Relaxed surfaces of GeZr2O6 (P2/c)

Miller indices refer to the conventional cell with roughly a = 5.0 Å, b = 15.8 Å, c = 5.0 Å, beta = 90.2°. A slab's termination, or an adsorbate's site, needn't be the most stable one. Unless it was free, the lattice is the bulk crystal's, which may come from another functional.

A (010) slab (4 Ge, 24 O and 8 Zr atoms), relaxed in r2SCAN:
36
Lattice="4.9444 0 0 -0.033 5.0034 0 0 0 29.8185" pbc="T T F"
O 2.292 1.251 7.439
O 0.147 3.753 7.439
Ge 1.236 0 8.155
Zr 3.692 2.502 8.372
O 4.917 0.925 9.073
O 2.467 4.078 9.073
O 2.551 1.612 10.074
O 4.833 3.391 10.074
Zr 3.708 0 10.904
Ge 1.22 2.502 10.854
O 0.282 1.321 11.79
O 2.157 3.683 11.79
O 2.781 1.013 12.614
O 4.603 3.991 12.614
Zr 1.236 0 13.466
Zr 3.692 2.502 13.646
O 0.134 1.308 14.548
O 2.306 3.696 14.548
O 2.606 1.308 15.27
O 4.778 3.696 15.27
Zr 1.22 2.502 16.172
Zr 3.708 0 16.352
O 0.308 1.013 17.205
O 2.131 3.991 17.205
O 2.755 1.321 18.028
O 4.629 3.683 18.028
Zr 1.236 0 18.914
Ge 3.692 2.502 18.965
O 0.078 1.612 19.745
O 2.361 3.391 19.745
O 2.445 0.925 20.746
O -0.005 4.078 20.746
Zr 1.22 2.502 21.446
Ge 3.708 0 21.664
O 4.765 1.251 22.379
O 2.619 3.753 22.379

A (131) slab (16 Ge, 96 O and 32 Zr atoms), relaxed in r2SCAN with the first 62 atoms held:
144
Lattice="7.0112 0 0 -3.3799 18.9256 0 0 0 26.1124" pbc="T T F"
O 4.17 1.821 10.831
O -0.99 5.979 10.822
O 4.192 8.087 10.806
O 2.556 18.43 11
O -0.405 18.316 11.169
O 2.973 5.597 11.389
O 2.809 11.789 11.362
Zr 0.95 0.222 11.607
Ge 4.455 0.253 11.628
Zr 2.723 3.365 11.599
Ge 6.229 3.358 11.594
Zr 0.992 6.503 11.589
Ge 4.497 6.51 11.593
Ge -0.74 9.614 11.559
Zr 2.765 9.646 11.58
Zr 1.034 12.784 11.569
Zr 4.539 12.828 11.599
Zr -0.698 16.01 11.618
Zr 2.807 15.966 11.588
O 0.742 4.271 11.798
O -2.474 17.004 11.825
O 0.74 10.478 12.019
O 4.791 10.364 12.188
O 6.535 1.781 12.381
O 4.705 3.889 12.365
O -0.455 8.047 12.357
O 2.839 14.145 12.506
O -0.772 14.161 12.482
O 1.078 16.574 12.463
O 2.438 7.794 12.732
O 2.376 1.524 12.763
O 4.803 6.371 13.35
O 4.741 0.101 13.38
O 2.721 10.246 13.65
O 0.96 12.674 13.607
O 4.57 12.659 13.631
O 2.474 4.006 13.747
O 0.644 6.113 13.731
O -2.758 18.773 13.755
O -0.992 16.456 13.925
O 3.059 16.342 14.094
O -0.574 3.623 14.314
O -0.738 9.815 14.287
Ge 2.682 1.384 14.519
Zr 6.187 1.391 14.524
Ge 0.95 4.536 14.518
Zr 4.455 4.53 14.514
Ge 2.723 7.641 14.484
Zr -0.782 7.672 14.505
Zr 4.497 10.81 14.494
Zr 0.992 10.854 14.524
Zr -0.74 13.992 14.513
Zr 2.765 14.036 14.543
Zr 1.034 17.174 14.532
Ge -2.472 17.206 14.553
O 4.205 2.298 14.723
O 0.989 15.031 14.75
O 4.204 8.504 14.944
O 1.243 8.39 15.113
O 1.158 1.915 15.29
O 3.009 6.073 15.282
O -0.393 18.733 15.306
O 0.6 16.587 7.519
O 5.257 3.812 7.605
O 5.131 10.118 7.589
O 2.69 14.435 7.683
O -2.467 16.937 7.655
O 2.599 8.034 7.918
O 2.66 1.421 8.022
O 1.26 3.962 8.004
O 1.059 10.289 8.141
O -0.848 13.799 8.082
O 6.703 1.417 8.225
O -0.483 7.565 8.248
Zr -2.617 14.95 8.492
Zr -0.583 17.888 8.492
O 4.606 0.036 8.603
Ge 1.226 2.228 8.642
O 4.138 6.043 8.623
Ge 1.062 8.48 8.635
Zr 4.519 8.538 8.635
Zr -0.899 11.552 8.633
Zr 0.931 14.89 8.556
Zr 4.666 2.194 8.699
Zr -0.861 5.198 8.706
Zr 3.072 18.07 8.686
Ge 2.606 5.105 8.821
Ge 2.533 11.403 8.797
O 4.059 12.325 8.759
O 1.234 12.504 9.197
O 1.192 5.912 9.475
O 2.703 16.261 9.516
O 3.295 3.694 9.592
O 3.234 10.003 9.593
O -0.734 16.163 9.58
O -2.286 18.586 9.594
O -0.976 9.741 9.83
O 6.027 3.462 9.869
O 1.353 2.095 10.434
O 1.311 8.349 10.426
O 4.387 14.582 10.545
O -0.809 12.235 10.655
O 1.053 14.654 10.672
O 2.746 12.166 15.44
O -2.403 14.585 15.458
O -0.588 12.238 15.567
O 5.826 5.799 15.679
O 2.487 18.471 15.687
O 1.152 4.432 16.243
O -2.236 17.079 16.283
O 3.884 4.201 16.52
O -0.926 8.234 16.518
O 4.533 10.656 16.532
O 0.565 16.817 16.52
O 5.987 1.982 16.638
O 1.096 10.559 16.596
O 2.564 14.316 16.916
Ge 4.573 2.789 17.292
Ge 1.266 15.417 17.315
Zr 1.029 2.696 17.407
Zr 2.513 5.7 17.414
Zr 0.727 8.75 17.426
O -0.26 14.495 17.353
O 3.041 1.851 17.49
Ge 5.953 5.666 17.47
O 2.572 7.858 17.51
Zr -2.313 15.268 17.48
Zr -0.72 18.282 17.477
Ge 2.737 18.34 17.477
Zr 4.382 8.932 17.621
Zr -0.595 11.87 17.621
Zr 2.868 11.93 17.556
O 0.651 0.329 17.865
O 0.475 6.477 17.887
O 4.647 13.021 18.03
O 2.74 16.531 17.971
O 5.919 3.932 18.108
O 4.519 6.474 18.091
O 1.2 18.786 18.194
O 1.109 12.385 18.43
O 1.922 4.082 18.508
O -0.746 9.883 18.457
O -1.332 16.702 18.524
O 3.199 10.233 18.594
